Relaxed crystal structures

BaPtPb3 (I4mm), relaxed in r2SCAN:
{"group": "I4mm", "cell": {"a": 5.099, "c": 11.557}, "sites": [["Ba", "2a", 0, 0, 0], ["Pt", "2a", 0, 0, 0.3483], ["Pb", "2a", 0, 0, 0.5819], ["Pb", "4b", 0, 0.5, 0.2506]]}

BaPdSi3 (I-4m2), relaxed in r2SCAN:
{"group": "I-4m2", "cell": {"a": 4.428, "c": 10.121}, "sites": [["Ba", "2a", 0, 0, 0], ["Pd", "2c", 0, 0.5, 0.25], ["Si", "2d", 0, 0.5, 0.75], ["Si", "4e", 0, 0, 0.372]]}

SrPtPb3 (I4mm), relaxed in r2SCAN:
{"group": "I4mm", "cell": {"a": 4.994, "c": 11.754}, "sites": [["Sr", "2a", 0, 0, 0], ["Pt", "2a", 0, 0, 0.3565], ["Pb", "2a", 0, 0, 0.5831], ["Pb", "4b", 0, 0.5, 0.253]]}
